Relaxed structures from a DFT study of interstitial Li at the In core of the Lomer edge dislocation in InP (F-43m)

They can include metastable forms and reference structures, such as a clean host or a free molecule. Learned potentials proposed many of the starting structures, and made any amorphous part.

The defect in the dipole's cell (In280LiP280, charge -1), relaxed in r2SCAN:
561
Lattice="20.6708 -20.9767 -2.0937 20.6722 20.9767 2.0832 0 0 16.707" pbc="T T T"
In 20.691 -18.765 -0.007
P 22.845 -17.257 -0.008
P 18.729 -17.2 -0.005
In 21.263 -12.771 -0.006
In 25.394 -12.805 -0.007
In 17.205 -12.651 -0.005
In 13.129 -12.455 -0.003
P 27.551 -11.358 -0.008
P 23.346 -11.262 -0.006
P 19.279 -11.204 -0.005
P 11.02 -11.1 -0.003
P 15.228 -11.102 -0.003
In 8.947 -6.929 -0.006
In 13.093 -6.929 -0.001
In 17.192 -6.839 -0.003
In 21.208 -6.746 -0.005
In 25.367 -6.739 -0.007
In 29.592 -6.663 -0.008
In 33.793 -6.663 -0.008
P 11.02 -5.546 -0.004
P 6.931 -5.441 -0.008
P 15.109 -5.442 0.001
P 19.128 -5.235 -0.004
P 23.24 -5.23 -0.006
P 27.42 -5.182 -0.007
P 35.963 -5.182 -0.01
P 31.692 -5.078 -0.009
In 9.624 -1.273 -0.008
In 12.418 -1.281 0.002
In 5.703 -0.862 -0.006
In 16.339 -0.862 -0.002
In 1.556 -0.772 -0.002
In 20.484 -0.773 -0.005
In 24.691 -0.738 -0.005
In 28.956 -0.655 -0.008
In 34.428 -0.656 -0.009
In 38.693 -0.737 -0.012
P 20.224 -20.209 2.082
In 23.118 -15.785 2.082
In 19.005 -15.74 2.083
P 25.273 -14.313 2.082
P 21.111 -14.245 2.083
P 17.113 -14.083 2.083
In 19.296 -9.758 2.084
In 23.368 -9.76 2.083
In 27.551 -9.806 2.081
In 11.02 -9.699 2.086
In 15.218 -9.701 2.086
P 8.92 -8.329 2.083
P 13.12 -8.33 2.089
P 17.269 -8.257 2.086
P 25.455 -8.261 2.081
P 21.314 -8.224 2.083
P 29.618 -8.222 2.08
In 11.018 -4.153 2.092
In 7.056 -4.024 2.078
In 14.985 -4.026 2.087
In 18.906 -3.773 2.085
In 23.023 -3.744 2.082
In 27.271 -3.664 2.082
In 36.113 -3.664 2.079
In 31.693 -3.52 2.08
P 9.077 -2.589 2.089
P 12.964 -2.593 2.1
P 5.25 -2.287 2.086
P 16.79 -2.288 2.09
P 20.882 -2.225 2.084
P 25.047 -2.21 2.083
P 38.336 -2.209 2.077
P 29.362 -2.115 2.08
P 34.021 -2.115 2.08
In 8.416 2.011 2.115
In 13.627 2.012 2.123
In 4.183 2.177 2.09
In 17.859 2.178 2.089
In 22.022 2.211 2.084
In 26.096 2.251 2.082
In 37.29 2.25 2.078
In 33.468 2.748 2.078
In 29.915 2.75 2.083
P 11.021 3.173 2.058
P 6.419 3.627 2.088
P 15.624 3.627 2.087
P 19.868 3.719 2.085
P 23.984 3.776 2.082
P 27.809 4.069 2.082
P 35.574 4.067 2.078
P 31.692 4.466 2.08
In 8.942 8.011 2.088
In 13.1 8.011 2.088
In 17.319 8.172 2.086
In 21.45 8.206 2.083
In 25.507 8.326 2.082
In 29.583 8.522 2.08
P 11.021 9.596 2.085
P 15.162 9.618 2.086
P 19.366 9.714 2.083
P 23.433 9.774 2.082
P 27.484 9.875 2.079
In 25.521 14.139 2.079
In 17.346 14.238 2.084
In 21.504 14.231 2.082
P 19.472 15.747 2.083
P 23.584 15.742 2.08
In 20.697 -18.765 4.17
P 22.855 -17.26 4.169
P 18.733 -17.201 4.171
In 21.264 -12.771 4.171
In 25.394 -12.806 4.17
In 17.205 -12.651 4.172
In 13.129 -12.455 4.174
P 27.554 -11.363 4.166
P 23.347 -11.263 4.171
P 19.279 -11.204 4.172
P 11.02 -11.1 4.174
P 15.229 -11.102 4.175
In 8.945 -6.927 4.172
In 13.095 -6.926 4.178
In 17.189 -6.835 4.174
In 21.207 -6.745 4.171
In 25.367 -6.739 4.17
In 29.592 -6.664 4.168
In 33.793 -6.664 4.169
P 11.02 -5.548 4.181
P 6.933 -5.436 4.168
P 15.108 -5.436 4.178
P 19.127 -5.234 4.174
P 23.24 -5.23 4.171
P 27.421 -5.182 4.17
P 35.963 -5.182 4.167
P 31.692 -5.078 4.168
In 9.649 -1.221 4.173
In 12.388 -1.22 4.181
In 5.7 -0.858 4.178
In 16.339 -0.858 4.182
In 1.553 -0.771 4.176
In 20.487 -0.772 4.174
In 24.693 -0.738 4.172
In 28.957 -0.655 4.169
In 34.428 -0.655 4.168
In 38.692 -0.737 4.165
P 7.916 0.602 4.188
P 14.124 0.601 4.194
P 3.742 0.733 4.177
P 18.299 0.733 4.176
P 22.488 0.767 4.173
P 26.693 0.837 4.17
P 36.692 0.837 4.167
P 30.574 1.372 4.171
P 32.807 1.37 4.166
In 11.021 4.794 4.19
In 6.645 5.109 4.184
In 15.397 5.109 4.184
In 19.595 5.191 4.175
In 23.708 5.237 4.171
In 27.696 5.501 4.17
In 35.688 5.499 4.166
In 31.692 5.817 4.169
P 8.921 6.426 4.167
P 13.121 6.427 4.167
P 17.44 6.662 4.174
P 21.602 6.732 4.171
P 25.598 6.895 4.17
P 29.588 7.132 4.169
P 33.796 7.132 4.168
In 11.021 11.163 4.175
In 15.162 11.171 4.175
In 19.344 11.216 4.172
In 23.416 11.22 4.171
In 27.495 11.277 4.168
P 17.258 12.715 4.173
P 25.443 12.72 4.168
P 13.094 12.754 4.174
P 21.398 12.753 4.171
In 19.689 17.234 4.171
In 23.806 17.204 4.168
P 21.829 18.752 4.17
P 20.227 -20.209 6.258
In 23.12 -15.785 6.257
In 19.006 -15.74 6.26
P 25.277 -14.317 6.257
P 21.112 -14.245 6.259
P 17.114 -14.083 6.26
In 19.295 -9.757 6.26
In 23.369 -9.76 6.258
In 27.553 -9.81 6.256
In 11.02 -9.697 6.262
In 15.218 -9.7 6.263
P 8.92 -8.329 6.261
P 13.121 -8.329 6.266
P 17.269 -8.256 6.262
P 25.457 -8.263 6.258
P 21.314 -8.224 6.259
P 29.619 -8.224 6.256
In 11.02 -4.131 6.263
In 7.059 -4.018 6.257
In 14.981 -4.019 6.267
In 18.907 -3.772 6.263
In 23.024 -3.743 6.259
In 27.271 -3.664 6.258
In 36.113 -3.664 6.255
In 31.693 -3.52 6.256
P 9.071 -2.58 6.256
P 12.97 -2.58 6.263
P 5.246 -2.289 6.264
P 16.794 -2.289 6.268
P 20.885 -2.225 6.261
P 25.048 -2.21 6.26
P 38.336 -2.209 6.254
P 29.362 -2.115 6.257
P 34.021 -2.115 6.257
In 8.494 2.008 6.268
In 13.547 2.008 6.273
In 4.202 2.18 6.264
In 17.84 2.18 6.263
In 22.016 2.212 6.261
In 26.094 2.251 6.258
In 37.292 2.251 6.255
In 29.915 2.75 6.26
In 33.468 2.748 6.254
P 11.021 3.189 6.262
P 6.452 3.607 6.264
P 15.59 3.606 6.263
P 19.858 3.715 6.262
P 23.98 3.775 6.259
P 27.808 4.069 6.259
P 35.575 4.067 6.255
P 31.692 4.466 6.257
In 8.946 8 6.261
In 13.097 8.001 6.261
In 17.319 8.17 6.263
In 21.449 8.205 6.26
In 25.507 8.327 6.259
In 29.583 8.522 6.257
P 11.021 9.592 6.26
P 15.159 9.613 6.26
P 19.366 9.713 6.26
P 23.433 9.774 6.259
P 27.484 9.875 6.257
In 25.523 14.142 6.256
In 17.346 14.237 6.261
In 21.505 14.232 6.259
P 19.472 15.747 6.26
P 23.585 15.743 6.257
In 20.697 -18.765 8.346
P 22.855 -17.26 8.345
P 18.733 -17.201 8.348
In 21.263 -12.771 8.347
In 25.394 -12.806 8.343
In 17.206 -12.652 8.348
P 27.554 -11.363 8.346
P 23.347 -11.262 8.346
P 19.279 -11.203 8.348
In 8.948 -6.921 8.347
In 21.208 -6.746 8.348
In 25.367 -6.74 8.345
In 29.592 -6.664 8.344
In 33.793 -6.664 8.344
P 11.02 -5.54 8.35
P 6.932 -5.436 8.346
P 23.241 -5.23 8.347
P 27.421 -5.182 8.346
P 35.963 -5.182 8.343
P 31.692 -5.078 8.344
In 9.65 -1.226 8.345
In 5.713 -0.851 8.348
In 20.483 -0.77 8.349
In 24.692 -0.737 8.348
In 28.956 -0.655 8.345
In 34.429 -0.655 8.345
In 38.693 -0.737 8.342
P 7.929 0.609 8.347
P 18.293 0.733 8.349
P 22.486 0.767 8.349
P 26.692 0.837 8.346
P 36.693 0.837 8.344
P 30.574 1.372 8.348
P 32.807 1.37 8.343
In 11.021 4.799 8.349
In 15.392 5.103 8.349
In 19.593 5.191 8.35
In 23.707 5.237 8.347
In 27.696 5.501 8.347
In 35.688 5.499 8.343
In 31.692 5.817 8.345
P 8.92 6.431 8.35
P 13.123 6.431 8.35
P 17.437 6.659 8.349
P 21.601 6.731 8.348
P 25.598 6.894 8.347
P 29.588 7.132 8.345
P 33.796 7.131 8.345
In 11.021 11.159 8.35
In 19.344 11.217 8.348
In 23.417 11.221 8.347
In 27.495 11.277 8.345
P 17.256 12.713 8.349
P 25.444 12.722 8.344
P 21.398 12.753 8.347
In 19.689 17.234 8.348
In 23.805 17.205 8.346
P 21.828 18.752 8.347
In 13.129 -12.455 8.35
P 11.02 -11.099 8.35
P 15.229 -11.102 8.351
In 13.093 -6.921 8.353
In 17.189 -6.835 8.351
P 15.109 -5.436 8.354
P 19.129 -5.236 8.35
In 12.39 -1.228 8.354
In 16.327 -0.851 8.351
In 1.558 -0.77 8.351
P 14.112 0.608 8.353
P 3.748 0.733 8.351
In 6.65 5.103 8.351
In 15.16 11.166 8.35
P 13.094 12.752 8.35
P 20.224 -20.209 10.434
In 23.118 -15.785 10.431
In 19.005 -15.74 10.436
P 25.273 -14.313 10.432
P 21.111 -14.244 10.435
P 17.114 -14.083 10.437
In 19.295 -9.757 10.436
In 23.368 -9.76 10.435
In 27.551 -9.806 10.431
In 11.02 -9.697 10.438
In 15.218 -9.7 10.439
P 8.92 -8.329 10.434
P 13.121 -8.328 10.44
P 17.268 -8.256 10.439
P 25.455 -8.261 10.434
P 21.314 -8.224 10.437
P 29.618 -8.222 10.432
In 11.02 -4.131 10.437
In 7.059 -4.018 10.434
In 14.982 -4.019 10.443
In 18.907 -3.772 10.437
In 23.024 -3.743 10.435
In 27.272 -3.665 10.434
In 36.113 -3.664 10.431
In 31.693 -3.52 10.433
P 9.071 -2.58 10.435
P 12.97 -2.581 10.444
P 5.246 -2.289 10.432
P 16.795 -2.289 10.435
P 20.885 -2.225 10.436
P 25.048 -2.21 10.436
P 38.336 -2.209 10.43
P 29.362 -2.115 10.433
P 34.021 -2.115 10.433
In 8.494 2.008 10.428
In 13.547 2.009 10.432
In 4.202 2.179 10.437
In 17.84 2.18 10.435
In 22.016 2.212 10.437
In 26.094 2.251 10.435
In 37.292 2.251 10.432
In 29.915 2.75 10.436
In 33.468 2.748 10.431
P 11.021 3.189 10.437
P 6.452 3.607 10.437
P 15.59 3.606 10.436
P 19.858 3.715 10.438
P 23.98 3.775 10.435
P 27.808 4.069 10.436
P 35.575 4.067 10.431
P 31.692 4.466 10.434
In 8.945 8.001 10.438
In 13.097 8.001 10.438
In 17.319 8.17 10.436
In 21.45 8.206 10.436
In 25.506 8.326 10.435
In 29.584 8.523 10.433
P 11.021 9.592 10.44
P 15.159 9.613 10.44
P 19.366 9.714 10.436
P 23.433 9.774 10.435
P 27.483 9.874 10.433
In 25.524 14.143 10.433
In 17.346 14.237 10.436
In 21.504 14.231 10.435
P 19.471 15.746 10.436
P 23.583 15.741 10.433
In 20.691 -18.765 12.522
P 22.846 -17.257 12.521
P 18.729 -17.2 12.525
In 21.263 -12.771 12.523
In 25.394 -12.805 12.52
In 17.205 -12.651 12.525
In 13.129 -12.455 12.527
P 27.551 -11.358 12.52
P 23.347 -11.262 12.523
P 19.279 -11.204 12.524
P 11.02 -11.1 12.526
P 15.228 -11.102 12.527
In 8.945 -6.927 12.523
In 13.095 -6.926 12.528
In 17.189 -6.835 12.528
In 21.207 -6.745 12.525
In 25.367 -6.739 12.522
In 29.592 -6.663 12.521
In 33.793 -6.663 12.521
P 11.02 -5.548 12.52
P 6.933 -5.436 12.523
P 15.108 -5.437 12.532
P 19.127 -5.234 12.526
P 23.24 -5.23 12.524
P 27.42 -5.182 12.523
P 35.963 -5.182 12.52
P 31.692 -5.078 12.521
In 9.652 -1.22 12.518
In 12.39 -1.222 12.526
In 5.701 -0.858 12.518
In 16.339 -0.858 12.521
In 1.554 -0.771 12.527
In 20.487 -0.772 12.524
In 24.693 -0.738 12.524
In 28.957 -0.655 12.522
In 34.428 -0.656 12.521
In 38.692 -0.737 12.518
P 7.917 0.602 12.506
P 14.124 0.601 12.511
P 3.742 0.733 12.524
P 18.299 0.732 12.523
P 22.488 0.767 12.525
P 26.693 0.836 12.523
P 36.692 0.837 12.52
P 30.574 1.371 12.524
P 32.807 1.37 12.519
In 11.021 4.796 12.508
In 6.645 5.108 12.517
In 15.397 5.108 12.515
In 19.595 5.191 12.524
In 23.708 5.237 12.524
In 27.696 5.501 12.524
In 35.688 5.499 12.52
In 31.692 5.817 12.522
P 8.921 6.427 12.532
P 13.122 6.427 12.532
P 17.44 6.662 12.525
P 21.602 6.732 12.524
P 25.598 6.894 12.524
P 29.588 7.132 12.522
P 33.796 7.131 12.522
In 11.021 11.163 12.525
In 15.162 11.171 12.525
In 19.345 11.216 12.524
In 23.417 11.221 12.524
In 27.495 11.278 12.52
P 17.258 12.715 12.525
P 25.444 12.722 12.521
P 13.095 12.754 12.527
P 21.398 12.753 12.524
In 19.689 17.234 12.524
In 23.805 17.205 12.52
P 21.828 18.752 12.522
P 20.227 -20.209 14.612
In 23.117 -15.784 14.61
In 19.004 -15.74 14.613
P 25.272 -14.312 14.61
P 21.11 -14.244 14.612
P 17.113 -14.083 14.613
In 19.296 -9.758 14.613
In 23.368 -9.76 14.612
In 27.551 -9.805 14.61
In 11.02 -9.699 14.615
In 15.218 -9.701 14.616
P 8.92 -8.33 14.612
P 13.12 -8.33 14.617
P 17.269 -8.258 14.615
P 25.454 -8.261 14.611
P 21.314 -8.224 14.613
P 29.618 -8.222 14.61
In 11.019 -4.152 14.609
In 7.056 -4.024 14.613
In 14.984 -4.024 14.623
In 18.906 -3.773 14.615
In 23.023 -3.744 14.612
In 27.271 -3.664 14.612
In 36.113 -3.664 14.609
In 31.693 -3.52 14.61
P 9.077 -2.588 14.602
P 12.964 -2.591 14.609
P 5.25 -2.288 14.61
P 16.79 -2.288 14.614
P 20.882 -2.225 14.613
P 25.047 -2.21 14.613
P 38.336 -2.209 14.607
P 29.362 -2.115 14.61
P 34.021 -2.115 14.61
In 8.422 2.014 14.577
In 13.625 2.012 14.582
In 4.183 2.177 14.612
In 17.859 2.178 14.61
In 22.022 2.211 14.613
In 26.096 2.251 14.612
In 37.29 2.25 14.608
In 29.915 2.75 14.613
In 33.468 2.748 14.608
P 11.023 3.174 14.642
P 6.42 3.626 14.614
P 15.623 3.626 14.612
P 19.868 3.719 14.614
P 23.984 3.776 14.612
P 27.809 4.069 14.612
P 35.574 4.067 14.608
P 31.692 4.466 14.61
In 8.943 8.011 14.612
In 13.1 8.012 14.612
In 17.32 8.172 14.613
In 21.45 8.206 14.612
In 25.507 8.327 14.612
In 29.583 8.522 14.61
P 11.021 9.596 14.615
P 15.163 9.618 14.614
P 19.366 9.714 14.613
P 23.433 9.774 14.612
P 27.484 9.875 14.609
In 25.523 14.142 14.61
In 17.346 14.238 14.614
In 21.505 14.232 14.612
P 19.472 15.747 14.613
P 23.585 15.743 14.609
P 7.946 0.623 16.698
P 14.091 0.623 16.706
P 3.75 0.734 16.704
P 18.291 0.735 16.703
P 22.485 0.766 16.702
P 26.692 0.836 16.7
P 36.693 0.836 16.697
P 30.574 1.371 16.701
P 32.807 1.37 16.696
Li 11.049 1.458 16.706
In 11.021 4.843 16.705
In 6.644 5.113 16.704
In 15.398 5.113 16.703
In 19.597 5.192 16.703
In 23.709 5.237 16.701
In 27.696 5.501 16.701
In 35.687 5.499 16.697
In 31.692 5.817 16.699
P 8.912 6.443 16.703
P 13.13 6.443 16.703
P 17.442 6.664 16.703
P 21.603 6.733 16.701
P 25.599 6.895 16.7
P 29.589 7.132 16.698
P 33.796 7.132 16.698
In 11.021 11.164 16.703
In 15.162 11.171 16.704
In 19.344 11.216 16.701
In 23.416 11.22 16.7
In 27.495 11.276 16.698
P 17.258 12.715 16.702
P 25.443 12.72 16.698
P 13.095 12.755 16.704
P 21.398 12.753 16.7
In 19.689 17.234 16.701
In 23.806 17.204 16.698
P 21.829 18.752 16.7
